Crystal record: CaAuAl4Ge2 (R-3m)

The starting structure is a guess, made by putting other elements into another crystal's structure, and relaxing or resizing it with learned potentials.

r2SCAN: meta-GGA DFT (VASP), gave the structure
PBEsol: plane-wave DFT (Quantum ESPRESSO), relaxed for itself
PET-OMat-S: machine-learned potential, relaxed for itself

Computing times, on virtual CPUs of a shared Intel Xeon server
Method | k-points | One run
r2SCAN (VASP) | 11×11×11 | not given
PBEsol (Quantum ESPRESSO) | 11×11×11 | 3.5 min on 8 CPUs
OFR2 (VASP) | 11×11×11 | not given
PET-OMat-S | n/a | under 1 s on 1 CPU
One run is the wall time to compute the 8-atom cell from scratch, at fixed geometry with those k-points, plus any analysis of its bands, orbitals and charges, which differs between methods.

The density of states is a broadened average over interpolated bands, and can be 20% or more from the value at the Fermi level itself.

The crystal is trigonal (R-3m). Its primitive cell in POSCAR format:
CaAuAl4Ge2
1.0
4.1801 0 0
-2.09 -3.6201 0
0 2.4134 -10.7008
Al Ca Ge Au
4 1 2 1
Direct
0.8056 0.6111 0.4167
0.1944 0.3889 0.5833
0.5816 0.1632 0.7448
0.4184 0.8368 0.2552
0 0 0
0.7249 0.4499 0.1748
0.2751 0.5501 0.8252
0.5 0 0.5

At 0 K, PET-OMat-S finds no imaginary vibration in a supercell of 32 atoms.

Property | r2SCAN | PBEsol | PET-OMat-S
Formation energy (eV/atom) | −0.489 | −0.430 | −0.410
Volume per atom (Å³) | 20.24 | 19.98 | 20.66
Bulk modulus (GPa) | n/a | n/a | 70
Density of states at E_F (states/eV per atom) | 0.16 | 0.16 | n/a

It has no band gap in r2SCAN.